Relaxed structures from a DFT study of the Ga vacancy at the As core of the 90° Shockley partial in GaAs (F-43m)

They can include metastable forms and reference structures, such as a clean host or a free molecule. Learned potentials proposed many of the starting structures, and made any amorphous part.

The defect in the dipole's cell (As288Ga287, charge +1), relaxed in r2SCAN:
575
Lattice="19.6274 -19.6999 0.0151 21.968 19.6999 -0.0305 0 0 16.0337" pbc="T T T"
As 24.888 -10.219 0.002
Ga 20.282 -9.44 0.002
As 20.33 -6.98 0.006
As 27.228 -6.956 0.008
Ga 8.607 -6.136 0.009
Ga 22.649 -6.149 0.005
Ga 29.532 -6.144 0.026
As 36.247 -3.801 -0.01
As 8.517 -3.67 0.013
As 15.829 -3.699 -0.001
As 22.779 -3.691 0.005
As 29.637 -3.683 0.043
Ga 3.823 -2.872 0.006
Ga 18.191 -2.882 0.006
Ga 25.102 -2.853 0
As 18.52 -0.434 0.006
Ga 1.114 0.419 0.006
Ga 20.847 0.421 -0.005
As 21.134 2.867 0
As 28.094 2.862 -0.008
As 14.348 3.001 -0.003
Ga 30.51 3.486 0.039
Ga 16.64 3.75 0
Ga 23.465 3.709 0
As 30.594 6.012 -0.017
As 16.709 6.183 0.008
As 23.579 6.163 -0.002
Ga 19.007 6.988 0
Ga 25.908 6.978 0
As 12.135 9.427 -0.01
As 19.03 9.432 0.004
As 25.949 9.439 -0.007
Ga 14.434 10.217 0.023
Ga 21.328 10.262 -0.008
Ga 28.278 10.25 0.001
As 21.292 12.716 -0.012
As 28.256 12.719 -0.014
Ga 16.707 13.471 -0.011
Ga 23.593 13.541 -0.017
As 23.488 15.998 -0.026
Ga 18.863 16.797 -0.023
As 3.47 -0.417 0.058
Ga 7.899 0.426 0.066
As 14.418 12.655 0.07
Ga 31.92 -2.827 0.261
Ga 13.898 0.616 0.25
As 32.549 -0.462 0.651
Ga 11.625 0.618 1.33
As 34.758 -0.643 1.781
Ga 12.181 -6.079 1.94
As 12.241 -3.587 1.859
Ga 39.251 0.414 1.947
As 10.961 2.938 1.902
Ga 8.699 7.027 1.95
As 16.952 -16.833 1.985
Ga 19.258 -15.994 1.998
As 19.155 -13.541 2.001
As 26.042 -13.494 1.989
Ga 14.453 -12.772 2.002
Ga 21.46 -12.714 2.003
As 14.463 -10.284 2
As 21.437 -10.259 2.004
As 28.31 -10.242 1.993
Ga 30.618 -9.483 2.004
Ga 9.82 -9.427 2.011
Ga 16.795 -9.449 2.009
Ga 23.74 -9.426 2.008
As 30.617 -7.058 2.012
As 16.844 -6.978 2.016
As 23.778 -6.975 2.009
As 9.835 -6.926 2.005
Ga 19.182 -6.161 2.012
Ga 26.084 -6.159 2.009
As 5.036 -3.676 2.017
As 19.313 -3.7 2.02
As 26.182 -3.707 2.008
Ga 35.131 -3.043 2.023
Ga 21.653 -2.863 2.008
Ga 28.483 -2.899 2.024
Ga 14.679 -2.832 1.983
As 28.8 -0.455 1.982
As 21.949 -0.413 2.003
Ga 17.486 0.418 2.029
Ga 24.296 0.43 1.97
As 4.234 2.878 1.994
As 17.71 2.869 2.005
As 24.61 2.876 2.003
Ga 34.11 3.526 1.976
Ga 20.019 3.697 2.007
Ga 26.976 3.686 2.024
Ga 6.484 3.769 1.959
Ga 13.208 3.828 1.976
As 34.09 6.037 1.977
As 20.128 6.15 2.004
As 27.076 6.146 2.002
As 13.265 6.245 2.005
Ga 29.443 6.893 2.006
Ga 15.574 6.99 2.01
Ga 22.437 6.985 2.003
As 15.583 9.425 2.024
As 22.477 9.442 1.998
As 29.469 9.395 1.991
Ga 17.879 10.239 2.007
Ga 24.791 10.269 1.995
As 17.843 12.682 2.005
As 24.77 12.73 1.988
Ga 20.127 13.524 1.992
Ga 27.088 13.559 1.991
As 20.021 15.976 1.981
Ga 22.297 16.816 1.974
As 21.964 19.271 1.969
Ga 32.902 -6.27 2.113
Ga 7.354 -2.811 2.055
As 15.181 -0.41 2.066
Ga 4.641 0.433 2.052
As 31.679 2.715 2.101
As 32.871 -3.852 2.235
As 7.031 -0.353 2.196
Ga 31.119 0.278 2.448
As 11.757 -0.372 3.666
Ga 11.178 -2.775 3.914
As 38.091 -0.437 3.922
Ga 27.657 0.403 3.933
Ga 35.693 0.387 3.874
Ga 9.853 3.818 3.933
As 9.842 6.245 3.948
As 20.425 -16.825 4.003
Ga 22.714 -15.987 4.009
As 15.667 -13.558 4.003
As 22.61 -13.539 4.008
Ga 17.987 -12.727 4.006
Ga 24.9 -12.712 4.006
As 10.984 -10.282 4.014
As 17.97 -10.267 4.008
As 24.866 -10.268 4.01
Ga 27.161 -9.465 4.003
Ga 13.305 -9.408 3.997
Ga 20.288 -9.443 4.01
As 20.333 -6.985 4.012
As 27.166 -7.034 4.013
As 13.33 -6.914 3.98
Ga 29.474 -6.311 4.016
Ga 22.648 -6.152 4.012
Ga 15.686 -6.125 4.018
Ga 8.681 -6.032 4.015
As 29.471 -3.9 4.013
As 36.26 -3.784 4.04
As 15.783 -3.654 4.032
As 22.77 -3.697 4.013
As 8.703 -3.516 4.021
Ga 3.801 -2.882 4.008
Ga 18.167 -2.86 4.022
Ga 25.087 -2.87 4.01
As 3.456 -0.425 4.008
As 25.349 -0.418 3.996
Ga 1.124 0.424 3.983
Ga 20.859 0.419 4.036
As 28.137 2.831 4.029
As 35.399 2.835 3.971
As 14.283 2.882 3.964
As 21.141 2.869 4.011
As 7.569 2.997 3.985
Ga 16.582 3.688 4.002
Ga 23.473 3.705 4.007
Ga 37.733 3.681 3.96
As 16.682 6.138 4.008
As 23.592 6.166 4.002
Ga 32.939 6.919 3.988
Ga 12.135 7.031 4.007
Ga 18.985 6.959 4.005
Ga 25.923 6.992 4.002
As 19.019 9.408 4.003
As 12.129 9.456 4.012
As 25.971 9.46 3.995
Ga 14.442 10.205 4.037
Ga 21.316 10.25 3.999
Ga 28.309 10.278 3.988
As 21.286 12.704 3.992
As 28.315 12.769 3.983
Ga 16.704 13.474 4.021
Ga 23.585 13.533 3.987
As 23.474 15.988 3.976
Ga 18.867 16.815 3.979
As 18.504 -0.413 4.076
Ga 14.058 0.416 4.059
Ga 30.567 3.587 4.093
As 30.594 6.078 4.052
As 14.43 12.632 4.074
Ga 31.689 -3.028 4.246
Ga 8.054 0.613 4.257
As 31.151 -0.64 4.817
Ga 10.321 0.613 5.348
As 28.851 -0.609 5.813
As 34.782 -0.487 5.947
Ga 39.261 0.415 5.921
As 10.938 2.934 5.914
As 16.952 -16.832 6.003
Ga 19.26 -15.998 6.01
As 19.155 -13.543 6.014
As 26.039 -13.495 6.024
Ga 14.502 -12.718 6.008
Ga 21.46 -12.721 6.016
As 21.432 -10.266 6.018
As 14.486 -10.246 6
As 28.31 -10.247 6.008
Ga 30.614 -9.469 6.035
Ga 9.823 -9.413 6.017
Ga 16.816 -9.433 6.011
Ga 23.732 -9.438 6.013
As 16.86 -6.97 6.01
As 23.763 -6.99 6.019
As 30.611 -7.041 6.044
As 9.836 -6.917 6.019
Ga 19.195 -6.156 6.016
Ga 26.067 -6.193 6.019
Ga 12.181 -6.072 6.004
As 5.015 -3.701 6.002
As 19.324 -3.698 6.016
As 26.137 -3.75 6.027
As 12.234 -3.577 6.002
Ga 28.435 -3.012 6
Ga 21.664 -2.864 6.022
Ga 35.097 -2.945 6.017
Ga 7.326 -2.834 6.007
As 21.987 -0.417 6.031
Ga 4.487 0.435 6.031
Ga 24.319 0.438 6.024
As 4.226 2.888 6.001
As 17.687 2.864 6.013
As 24.612 2.884 6.014
Ga 13.229 3.732 5.975
Ga 20.006 3.688 6.008
Ga 26.972 3.697 6.003
Ga 34.233 3.666 6.018
Ga 6.491 3.768 6.015
As 20.121 6.144 6.008
As 34.151 6.134 5.996
As 13.253 6.176 5.997
As 27.073 6.161 6.009
Ga 8.703 7.017 5.97
Ga 15.559 6.954 6.014
Ga 22.432 6.979 6.002
Ga 29.42 6.967 6.022
As 15.586 9.388 6.025
As 22.474 9.436 6.001
As 29.459 9.445 6.005
Ga 17.882 10.211 6.009
Ga 24.788 10.262 5.995
As 17.862 12.652 6.004
As 24.762 12.721 5.989
Ga 20.136 13.524 5.995
Ga 27.08 13.54 5.98
As 20.035 15.98 5.978
Ga 22.311 16.823 5.98
As 21.993 19.282 5.959
Ga 32.908 -6.278 6.09
Ga 14.645 -2.8 6.058
As 6.785 -0.413 6.093
Ga 17.327 0.421 6.075
As 31.904 2.804 6.127
As 32.88 -3.845 6.182
As 14.929 -0.345 6.198
Ga 32.549 0.419 6.525
As 10.192 -0.398 7.671
Ga 10.836 -2.798 7.916
Ga 35.938 0.371 7.9
Ga 9.865 3.784 7.933
As 20.429 -16.825 8.017
Ga 22.717 -15.987 8.022
As 15.676 -13.543 8.018
As 22.619 -13.533 8.021
Ga 17.994 -12.715 8.022
Ga 24.9 -12.669 8.018
As 10.986 -10.264 8.027
As 17.971 -10.254 8.022
As 24.881 -10.227 8.02
Ga 13.317 -9.429 8.009
Ga 20.29 -9.433 8.023
Ga 27.185 -9.422 8.012
As 13.361 -6.951 7.989
As 20.334 -6.973 8.026
As 27.214 -6.975 8.025
Ga 15.71 -6.15 8.018
Ga 29.519 -6.182 8.043
Ga 8.609 -6.131 8.024
Ga 22.653 -6.146 8.027
As 36.271 -3.811 7.983
As 8.518 -3.666 8.029
As 15.835 -3.69 8.018
As 22.782 -3.686 8.031
As 29.581 -3.725 8.044
Ga 3.83 -2.873 8.02
Ga 18.197 -2.876 8.026
Ga 25.105 -2.85 8.031
As 18.525 -0.429 8.024
As 25.531 -0.411 7.972
As 38.246 -0.447 7.959
Ga 1.125 0.422 8.02
Ga 20.853 0.422 8.013
Ga 27.944 0.426 7.967
As 35.438 2.811 8.011
As 7.619 2.893 7.999
As 21.13 2.87 8.014
As 28.178 2.87 7.987
As 14.345 3.001 8.013
Ga 16.637 3.75 8.017
Ga 23.459 3.712 8.007
Ga 37.747 3.696 7.995
As 30.597 6.111 8.02
As 9.835 6.215 7.969
As 16.708 6.182 8.023
As 23.576 6.166 8.009
Ga 32.94 6.943 8.002
Ga 12.134 6.993 8.001
Ga 19.006 6.985 8.014
Ga 25.904 6.987 8.004
As 12.133 9.423 8.013
As 19.033 9.427 8.016
As 25.948 9.447 8.003
Ga 14.446 10.176 8.03
Ga 21.33 10.261 8.006
Ga 28.274 10.267 8.003
As 14.441 12.604 8.047
As 21.298 12.715 8
As 28.255 12.731 7.996
Ga 16.719 13.451 8.001
Ga 23.598 13.542 7.996
As 23.495 15.999 7.986
Ga 18.885 16.792 7.983
As 3.478 -0.417 8.073
Ga 7.898 0.426 8.082
Ga 30.584 3.625 8.061
Ga 31.882 -2.962 8.23
Ga 13.895 0.616 8.267
As 32.436 -0.592 8.87
Ga 11.622 0.617 9.35
As 34.762 -0.636 9.792
As 12.242 -3.581 9.878
As 10.96 2.936 9.92
As 16.978 -16.831 10.019
Ga 19.277 -15.988 10.025
As 19.164 -13.536 10.025
As 26.042 -13.493 10.008
Ga 14.467 -12.757 10.023
Ga 21.468 -12.708 10.024
As 14.47 -10.272 10.021
As 21.444 -10.253 10.025
As 28.308 -10.242 10.014
Ga 30.615 -9.486 10.031
Ga 9.822 -9.407 10.035
Ga 16.802 -9.441 10.028
Ga 23.746 -9.419 10.027
As 30.615 -7.053 10.041
As 16.849 -6.971 10.036
As 23.786 -6.966 10.03
As 9.836 -6.911 10.026
Ga 19.187 -6.156 10.033
Ga 12.183 -6.071 9.961
Ga 26.093 -6.146 10.025
As 5.036 -3.675 10.036
As 19.319 -3.694 10.042
As 26.202 -3.69 10.039
Ga 35.2 -3.04 10.014
Ga 21.661 -2.857 10.033
Ga 28.503 -2.865 10.028
Ga 14.679 -2.829 10.002
As 21.974 -0.409 10.011
Ga 17.485 0.422 10.045
Ga 24.334 0.432 9.968
Ga 39.29 0.419 9.981
As 4.234 2.878 10.012
As 17.708 2.872 10.023
As 24.613 2.882 9.999
Ga 34.141 3.558 10.018
Ga 20.017 3.7 10.021
Ga 26.975 3.695 9.994
Ga 6.484 3.769 9.978
Ga 13.207 3.825 9.995
As 34.103 6.062 9.999
As 13.266 6.242 10.024
As 20.127 6.152 10.02
As 27.072 6.16 9.999
Ga 8.699 7.026 9.97
Ga 15.577 6.982 10.031
Ga 22.436 6.987 10.016
Ga 29.417 6.973 10.01
As 15.588 9.414 10.044
As 22.477 9.444 10.013
As 29.457 9.45 10.005
Ga 17.884 10.228 10.02
Ga 24.792 10.271 10.01
As 17.855 12.67 10.016
As 24.771 12.732 10.005
Ga 20.137 13.518 10.006
Ga 27.089 13.56 10.009
As 20.035 15.968 9.99
Ga 22.309 16.812 9.988
As 21.991 19.269 9.987
Ga 32.938 -6.391 10.093
As 32.97 -3.962 10.138
Ga 7.355 -2.81 10.073
As 15.179 -0.408 10.083
As 28.872 -0.429 10.055
Ga 4.644 0.433 10.07
As 31.693 2.815 10.113
As 7.034 -0.352 10.214
Ga 31.111 0.462 10.739
As 11.757 -0.371 11.686
Ga 11.177 -2.773 11.934
As 38.114 -0.455 11.923
As 20.436 -16.822 12.029
Ga 22.722 -15.98 12.031
As 15.66 -13.574 12.022
As 22.619 -13.53 12.029
Ga 17.981 -12.733 12.028
Ga 24.909 -12.697 12.026
As 10.984 -10.281 12.034
As 17.969 -10.271 12.027
As 24.881 -10.248 12.029
Ga 13.303 -9.41 12.018
Ga 20.289 -9.442 12.03
Ga 27.179 -9.437 12.023
As 20.339 -6.983 12.032
As 27.19 -6.992 12.033
As 13.329 -6.916 11.999
Ga 29.498 -6.251 12.049
Ga 15.684 -6.126 12.037
Ga 22.656 -6.144 12.034
Ga 8.679 -6.027 12.037
As 29.517 -3.783 12.049
As 36.285 -3.802 12.043
As 15.781 -3.654 12.049
As 22.788 -3.69 12.035
As 8.702 -3.512 12.042
Ga 3.8 -2.885 12.029
Ga 18.164 -2.859 12.039
Ga 25.108 -2.852 12.043
As 3.462 -0.427 12.029
As 25.361 -0.403 12.011
Ga 35.702 0.301 12.005
Ga 1.135 0.425 12.007
Ga 20.863 0.421 12.041
Ga 27.663 0.445 11.977
As 35.409 2.765 11.978
As 14.285 2.881 11.982
As 21.142 2.87 12.022
As 28.102 2.88 12.011
As 7.57 2.998 12.004
Ga 16.584 3.69 12.024
Ga 23.475 3.706 12.012
Ga 30.49 3.714 12.045
Ga 37.728 3.664 11.988
Ga 9.853 3.818 11.951
As 16.683 6.14 12.033
As 9.843 6.245 11.967
As 23.591 6.166 12.015
As 30.567 6.165 12.038
Ga 32.935 6.921 12.009
Ga 12.136 7.029 12.025
Ga 18.986 6.96 12.024
Ga 25.921 6.992 12.01
As 19.019 9.409 12.024
As 12.133 9.455 12.032
As 25.969 9.461 12.011
Ga 21.318 10.248 12.018
Ga 28.303 10.291 12.016
As 21.286 12.702 12.013
As 28.312 12.777 12.008
Ga 16.717 13.463 12.027
Ga 23.585 13.53 12.007
As 23.472 15.985 11.998
Ga 18.89 16.804 11.99
As 18.506 -0.412 12.087
Ga 14.059 0.416 12.077
Ga 14.449 10.192 12.061
As 14.442 12.619 12.101
Ga 31.856 -3.457 12.183
Ga 8.055 0.613 12.277
As 31.373 0.167 13.368
Ga 10.322 0.613 13.368
As 34.562 -0.532 13.936
As 28.906 -0.376 13.904
Ga 39.255 0.397 13.942
As 10.94 2.934 13.932
As 16.949 -16.846 14.024
Ga 19.255 -16 14.03
As 19.156 -13.544 14.032
As 26.043 -13.49 14.042
Ga 14.444 -12.791 14.022
Ga 21.463 -12.713 14.034
As 14.458 -10.298 14.014
As 21.443 -10.255 14.035
As 28.316 -10.238 14.026
Ga 16.793 -9.461 14.028
Ga 30.616 -9.458 14.049
Ga 9.82 -9.419 14.038
Ga 23.747 -9.414 14.031
As 16.848 -6.991 14.026
As 23.795 -6.958 14.037
As 9.834 -6.922 14.038
Ga 19.184 -6.167 14.031
Ga 12.178 -6.076 14.022
Ga 26.105 -6.129 14.043
As 5.012 -3.702 14.026
As 19.317 -3.707 14.03
As 26.237 -3.67 14.042
As 12.232 -3.58 14.02
Ga 21.657 -2.868 14.034
Ga 35.183 -2.871 14.011
Ga 7.323 -2.834 14.027
As 21.97 -0.419 14.04
Ga 24.294 0.44 14.031
As 31.655 2.648 13.96
As 4.231 2.889 14.021
As 17.692 2.863 14.032
As 24.599 2.885 14.027
Ga 34.133 3.469 13.987
Ga 13.231 3.73 13.992
Ga 20.012 3.688 14.025
Ga 26.951 3.71 14.013
Ga 6.494 3.772 14.034
As 34.078 6.001 14.001
As 20.123 6.145 14.028
As 13.255 6.174 14.014
As 27.064 6.168 14.025
Ga 8.706 7.024 13.986
Ga 15.559 6.962 14.038
Ga 22.436 6.976 14.021
As 22.474 9.434 14.021
As 29.455 9.441 14.031
Ga 17.881 10.217 14.03
Ga 24.789 10.257 14.017
As 17.855 12.658 14.028
As 24.761 12.717 14.011
Ga 20.132 13.523 14.016
Ga 27.078 13.537 14.007
As 20.027 15.976 14.007
Ga 22.303 16.82 14.002
As 21.992 19.279 13.975
As 30.62 -7.023 14.064
Ga 32.917 -6.262 14.113
Ga 14.643 -2.801 14.075
Ga 28.556 -2.831 14.072
As 6.784 -0.412 14.112
Ga 4.487 0.436 14.053
Ga 17.33 0.42 14.09
Ga 29.414 6.961 14.054
As 15.583 9.4 14.06
As 32.952 -3.807 14.248
As 14.931 -0.346 14.214
As 10.193 -0.4 15.689
Ga 35.848 0.291 15.824
Ga 10.834 -2.8 15.933
Ga 9.867 3.787 15.949
As 20.428 -16.826 16.034
Ga 22.716 -15.986 16.039
As 15.651 -13.57 16.029
As 22.621 -13.53 16.037
Ga 17.973 -12.73 16.033
Ga 24.902 -12.663 16.033
As 10.975 -10.303 16.036
As 17.961 -10.267 16.036
Ga 13.304 -9.453 16.02
Ga 27.191 -9.407 16.028
As 13.354 -6.97 16.003
Ga 15.701 -6.161 16.032
As 38.202 -0.451 15.961
As 25.451 -0.41 16.002
Ga 27.816 0.433 15.978
As 35.379 2.744 16.004
As 7.622 2.894 16.016
Ga 37.689 3.666 15.992
As 9.837 6.219 15.984
Ga 32.921 6.891 16.006
Ga 12.137 6.996 16.014
